Relaxed structures: P63/m Ba4Ta2O9(10-12) on Pmn21 AgCu2PS4(110)

1 cell of Ba4Ta2O9(10-12) on 2 of AgCu2PS4(110), with [1-210] along [001]; the film is strained by +1.3% and +0.8% in the plane and −0.8% along its normal. The learned potential PET-MAD placed the film on the substrate, for up to three pairs of terminations. DFT then relaxed up to 6 Å on each side of the interface, with the rest of the substrate held and the rest of the film rigid, and the same atoms of each slab alone.

The interface (16 Ag, 40 Ba, 32 Cu, 90 O, 16 P, 64 S and 20 Ta atoms), relaxed in r2SCAN+rVV10:
278
Lattice="6.148 0 0 0 19.6431 0 0 0 56" pbc="T T F"
S 2.648 6.418 7.326
S 2.648 16.239 7.326
Ag 0.354 7.017 7.889
S 5.189 9.098 7.85
Ag 0.354 16.838 7.889
S 5.189 18.919 7.85
Cu 3.116 8.344 8.344
Cu 3.116 18.166 8.344
S 2.347 3.348 8.524
S 2.347 13.17 8.524
P 3.1 5.214 8.93
P 3.1 15.036 8.93
S 5.186 5.13 8.985
S 5.186 14.951 8.985
Cu 0.279 3.312 9.283
Cu 0.279 13.134 9.283
S 1.942 0.061 9.37
S 1.942 9.883 9.37
P 6.033 9.668 9.625
P 6.033 19.49 9.625
S 5.209 1.685 10.085
S 5.209 11.506 10.085
Cu 2.92 1.926 10.207
Cu 2.92 11.748 10.207
S 2.335 5.95 10.74
S 2.335 15.771 10.74
Cu 0.048 6.166 10.754
Cu 0.048 15.988 10.754
S 5.602 8.347 11.179
Ag 3.074 8.387 11.196
Ag 3.074 18.209 11.196
S 5.602 18.168 11.179
Ag 0.032 2.696 12.216
Ag 0.032 12.517 12.216
S 2.51 2.636 12.29
S 2.51 12.458 12.29
Cu 3.105 4.79 12.576
S 5.362 5.067 12.618
Cu 3.105 14.611 12.576
S 5.362 14.888 12.618
Cu 0.031 9.174 13.215
Cu 0.031 18.995 13.215
S 2.288 9.268 13.479
S 2.288 19.09 13.479
P 3.05 1.341 13.815
P 3.05 11.162 13.815
S 5.108 1.209 13.975
S 5.108 11.03 13.975
S 2.034 5.891 14.252
S 2.034 15.713 14.252
P 6.124 5.759 14.412
P 6.124 15.581 14.412
S 5.362 7.653 14.748
S 5.362 17.475 14.748
Cu 3.105 7.747 15.012
Cu 3.105 17.569 15.012
S 2.288 2.033 15.609
S 2.288 11.855 15.609
Cu 0.031 2.31 15.651
Cu 0.031 12.132 15.651
Ag 3.087 4.423 16.035
S 5.585 4.487 15.957
Ag 3.087 14.244 16.035
S 5.585 14.309 15.957
Ag 0.013 8.529 17.012
Ag 0.013 18.351 17.012
S 2.511 8.465 17.09
S 2.511 18.286 17.09
Cu 3.105 0.82 17.396
S 5.362 1.097 17.437
Cu 3.105 10.642 17.396
S 5.362 10.919 17.437
Cu 0.031 5.205 18.035
Cu 0.031 15.026 18.035
S 2.288 5.298 18.299
S 2.288 15.12 18.299
P 3.05 7.192 18.635
P 3.05 17.014 18.635
S 5.108 7.061 18.795
S 5.108 16.882 18.795
S 2.034 1.922 19.072
S 2.034 11.743 19.072
P 6.124 1.79 19.232
P 6.124 11.611 19.232
S 5.362 3.684 19.568
S 5.362 13.505 19.568
Cu 3.105 3.778 19.831
Cu 3.105 13.599 19.831
S 2.288 7.885 20.429
S 2.288 17.707 20.429
Cu 0.04 18.005 20.441
Cu 0.03 8.108 20.499
Ag 3.113 0.427 20.811
S 5.591 0.517 20.77
S 5.555 10.294 20.754
Ag 3.042 10.314 20.948
Ag 0.059 14.271 21.833
Ag 0.001 4.372 21.902
S 2.519 4.563 21.897
S 2.562 14.382 21.894
S 5.388 16.667 22.11
Cu 3.117 16.576 22.242
Cu 3.15 6.742 22.267
S 5.434 6.917 22.327
Cu 6.071 11.001 22.815
Cu 6.135 1.235 22.859
S 2.228 1.352 23.009
S 2.176 11.29 23.162
P 2.95 3.202 23.445
P 3.058 13.175 23.506
S 5.014 3.001 23.735
S 5.106 12.858 23.667
Cu 3.349 9.628 23.93
P 6.082 17.447 23.896
S 2.033 17.646 23.919
P 0.056 7.691 24.092
S 2.144 7.78 24.052
S 5.275 19.279 24.225
S 5.463 9.562 24.511
Cu 0.25 14.314 24.662
Cu 3.035 19.576 24.659
Cu 0.026 4.497 24.806
Ag 3.492 5.892 25.092
S 2.135 3.878 25.234
S 2.348 13.922 25.257
S 5.567 16.194 25.46
S 5.763 6.495 25.758
Ag 3.114 16.466 25.936
O 2.476 0.945 26.274
O 5.459 1.493 26.704
Ba 0.961 11.326 26.935
O 4.628 11.875 26.924
Ba 0.697 18.73 27.039
O 4.161 18.618 27.056
Ta 3.905 0.935 27.517
O 2.555 16.733 28.117
Ba 0.87 2.308 28.531
O 3.487 2.561 28.497
O 2.732 10.101 28.524
Ba 0.736 14.934 28.548
O 2.321 12.832 28.562
Ba 3.899 5.137 28.711
Ta 3.975 11.849 28.654
Ta 3.804 17.939 28.935
O 2.429 19.545 28.934
Ba 0.671 8.188 28.953
O 5.401 10.284 29.112
O 5.482 17.037 29.061
O 5.035 0.141 29.179
O 4.309 7.649 29.36
O 5.155 13.161 29.399
O 5.843 4.311 30.009
Ta 3.792 9.303 30.216
O 2.471 4.67 30.701
O 3.538 11.321 30.733
O 3.255 17.558 30.718
Ba 0.778 18.45 30.744
O 2.08 8.796 30.876
Ba 0.845 11.757 30.908
Ba 3.879 1.826 30.998
O 1.113 2.135 31.111
Ba 3.873 14.553 31.216
O 1.201 14.815 31.15
Ta 0.833 4.173 31.547
O 4.834 9.134 31.784
O 0.394 5.746 32.498
O 5.717 0.313 32.563
O 5.5 3.177 32.758
Ba 3.901 5.491 32.769
O 5.801 13.141 32.942
O 5.337 15.899 32.941
Ta 0.826 14.943 33.015
Ta 0.811 1.63 33.119
Ba 0.821 8.287 33.065
Ba 3.893 18.109 33.068
O 2.444 0.669 33.189
O 1.984 3.437 33.195
Ba 3.886 11.082 33.36
O 2.284 13.4 33.38
O 1.238 10.828 33.632
O 2.069 16.264 33.564
O 2.678 7.115 34.486
Ta 0.818 12.404 34.583
Ba 3.894 2.212 34.812
O 0.367 1.779 34.952
O 5.529 7.493 35.102
O 0.526 14.488 35.084
Ba 0.812 4.798 35.254
Ba 3.9 14.631 35.265
O 4.189 4.948 35.444
O 5.326 11.947 35.42
O 4.342 17.647 35.572
Ba 0.816 17.22 35.708
Ta 3.894 7.025 35.94
O 2.029 12.305 36.039
O 3.468 8.602 36.889
O 2.643 3.169 36.954
O 2.426 6.033 37.148
Ba 0.827 8.347 37.159
O 2.727 15.997 37.333
O 2.263 18.755 37.332
Ta 3.9 17.799 37.406
Ba 0.819 1.322 37.458
Ta 3.885 4.486 37.51
Ba 3.895 11.143 37.456
O 5.518 3.525 37.58
O 5.058 6.293 37.586
Ba 0.812 13.938 37.75
O 5.358 16.257 37.771
O 4.312 13.684 38.023
O 5.143 19.12 37.955
O 5.752 9.971 38.877
Ta 3.892 15.261 38.974
Ba 0.82 5.069 39.203
O 3.441 4.635 39.343
O 2.455 10.35 39.492
O 3.6 17.344 39.475
Ba 3.886 7.654 39.645
Ba 0.826 17.487 39.656
O 1.115 7.804 39.835
O 2.252 14.803 39.81
O 1.268 0.86 39.962
Ba 3.89 0.433 40.099
Ta 0.82 9.881 40.33
O 5.103 15.161 40.43
O 5.717 6.025 41.345
O 0.394 11.458 41.28
O 5.5 8.889 41.539
Ba 3.901 11.203 41.55
O 5.337 1.968 41.723
O 5.801 18.853 41.724
Ta 0.826 1.012 41.797
Ba 3.893 4.178 41.849
Ba 0.821 13.999 41.847
Ta 0.811 7.342 41.901
O 2.444 6.381 41.97
O 1.984 9.149 41.977
Ba 3.886 16.794 42.141
O 2.284 19.113 42.161
O 2.069 2.333 42.346
O 1.238 16.54 42.414
O 2.579 12.956 43.425
Ta 0.794 18.122 43.388
Ba 3.872 7.787 43.728
O 0.417 7.5 43.763
O 5.479 13.374 43.812
O 0.571 0.474 43.851
Ba 3.967 1.007 44.048
Ba 0.826 10.491 43.997
O 4.513 3.804 44.224
O 4.185 10.823 44.223
O 5.276 17.584 44.18
Ba 0.944 3.602 44.462
Ta 3.932 12.858 44.773
O 1.813 17.756 44.966
Ba 0.952 14.108 45.568
O 3.517 14.529 45.614
O 2.821 5.478 45.734
O 2.645 9.068 45.718
O 2.729 2.499 45.957
O 2.399 11.914 45.985
Ta 4.103 4.122 46.072
Ba 3.859 17.143 46.14
O 5.447 2.307 46.247
Ba 0.937 7.125 46.276
Ta 3.927 10.329 46.341
O 5.155 12.123 46.306
O 5.566 9.347 46.386
O 5.736 5.045 46.465
O 3.936 19.579 46.526
Ba 0.764 0.206 46.574
Ta 3.864 1.546 47.634
Ba 0.907 10.9 47.795
O 3.92 3.558 47.996
O 3.403 10.399 48.107
O 2.216 1.225 48.441
Ba 0.584 3.235 48.392
O 5.298 1.157 48.732

The strained slab of P63/m Ba4Ta2O9(10-12) alone (40 Ba, 90 O and 20 Ta atoms), relaxed in r2SCAN+rVV10:
150
Lattice="6.148 0 0 0 19.6431 0 0 0 35.84" pbc="T T F"
O 2.51 1.485 6.612
O 5.572 1.425 6.915
Ba 1.047 19.049 7.005
O 4.401 11.905 7.271
O 3.898 18.733 7.388
Ba 0.746 11.416 7.591
Ta 3.924 1.107 7.735
Ba 0.855 2.429 8.826
O 3.866 2.714 8.851
O 2.071 17.261 8.926
Ta 3.881 11.972 9.043
O 2.246 12.961 8.991
O 2.363 0.355 9.114
O 2.65 10.194 9.069
Ba 0.719 15.173 9.102
Ba 3.918 5.153 9.229
Ta 3.709 18.183 9.314
O 5.085 0.158 9.412
O 5.392 10.387 9.389
O 4.269 7.775 9.749
O 5.175 13.224 9.665
O 4.978 16.823 9.668
Ba 0.684 8.173 9.831
O 5.988 4.55 10.4
Ta 3.865 9.445 10.595
Ba 0.716 18.694 10.937
O 2.524 4.709 11.199
O 3.615 11.487 11.15
O 3.293 18.533 11.151
Ba 3.833 1.659 11.336
Ba 0.83 11.818 11.385
O 1.078 2.183 11.521
O 2.316 8.936 11.555
O 1.237 14.794 11.609
Ba 3.93 14.52 11.651
O 5.222 9.343 11.938
Ta 0.852 4.183 11.99
O 5.73 0.333 13.021
O 0.407 5.766 12.956
O 5.513 3.197 13.215
Ba 3.914 5.511 13.226
O 5.814 13.161 13.399
O 5.351 15.919 13.399
Ba 0.834 8.307 13.523
Ta 0.84 14.963 13.473
Ba 3.907 18.129 13.525
O 2.457 0.689 13.646
Ta 0.824 1.65 13.577
O 1.997 3.457 13.653
Ba 3.9 11.102 13.817
O 2.297 13.421 13.837
O 2.082 16.284 14.022
O 1.252 10.848 14.09
O 2.691 7.135 14.943
Ta 0.831 12.425 15.041
Ba 3.908 2.233 15.269
O 0.381 1.799 15.41
O 0.539 14.508 15.541
O 5.542 7.514 15.559
Ba 0.825 4.818 15.711
Ba 3.913 14.651 15.723
O 4.202 4.969 15.902
O 5.339 11.967 15.877
O 4.356 17.667 16.029
Ba 0.83 17.241 16.166
Ta 3.907 7.045 16.397
O 2.042 12.325 16.497
O 3.481 8.622 17.347
O 2.656 3.189 17.412
O 2.439 6.053 17.606
Ba 0.84 8.367 17.617
O 2.74 16.017 17.79
O 2.277 18.775 17.79
Ba 0.833 1.342 17.916
Ba 3.908 11.163 17.914
Ta 3.914 17.82 17.863
O 5.531 3.545 18.037
Ta 3.898 4.506 17.967
O 5.071 6.313 18.044
Ba 0.826 13.958 18.208
O 5.371 16.277 18.228
O 5.156 19.14 18.413
O 4.326 13.704 18.481
O 5.765 9.991 19.334
Ta 3.905 15.281 19.432
Ba 0.834 5.089 19.66
O 3.455 4.655 19.8
O 3.613 17.364 19.932
O 2.468 10.37 19.95
Ba 3.899 7.674 20.102
Ba 0.839 17.507 20.113
O 1.128 7.825 20.293
O 2.265 14.823 20.268
O 1.282 0.88 20.42
Ba 3.904 0.454 20.557
Ta 0.833 9.901 20.788
O 5.116 15.181 20.887
O 0.407 11.478 21.738
O 5.73 6.045 21.803
O 5.513 8.909 21.997
Ba 3.914 11.224 22.008
O 5.351 1.988 22.181
O 5.814 18.873 22.181
Ta 0.84 1.032 22.254
Ba 3.907 4.198 22.307
Ba 0.834 14.019 22.305
O 2.457 6.402 22.428
Ta 0.824 7.363 22.358
O 1.997 9.169 22.435
Ba 3.9 16.814 22.599
O 2.297 19.133 22.619
O 2.082 2.353 22.803
O 1.252 16.56 22.872
Ta 0.807 18.143 23.845
O 2.592 12.976 23.883
O 0.431 7.521 24.22
Ba 3.885 7.807 24.185
O 0.584 0.495 24.308
O 5.493 13.394 24.27
Ba 3.981 1.027 24.505
Ba 0.84 10.511 24.455
O 5.289 17.604 24.638
O 4.527 3.824 24.682
O 4.198 10.844 24.68
Ba 0.957 3.622 24.92
Ta 3.945 12.878 25.23
O 1.826 17.776 25.423
Ba 0.966 14.128 26.026
O 3.531 14.549 26.071
O 2.834 5.498 26.192
O 2.659 9.088 26.176
O 2.742 2.519 26.415
O 2.412 11.934 26.443
Ta 4.116 4.143 26.53
Ba 3.872 17.163 26.598
O 5.46 2.327 26.705
Ba 0.95 7.145 26.734
O 5.58 9.367 26.844
Ta 3.941 10.349 26.799
O 5.169 12.143 26.764
O 5.75 5.065 26.922
Ba 0.777 0.227 27.032
O 3.949 19.6 26.983
Ta 3.877 1.566 28.092
Ba 0.92 10.92 28.252
O 3.933 3.578 28.454
O 3.416 10.419 28.565
Ba 0.597 3.255 28.849
O 2.229 1.245 28.899
O 5.311 1.178 29.19
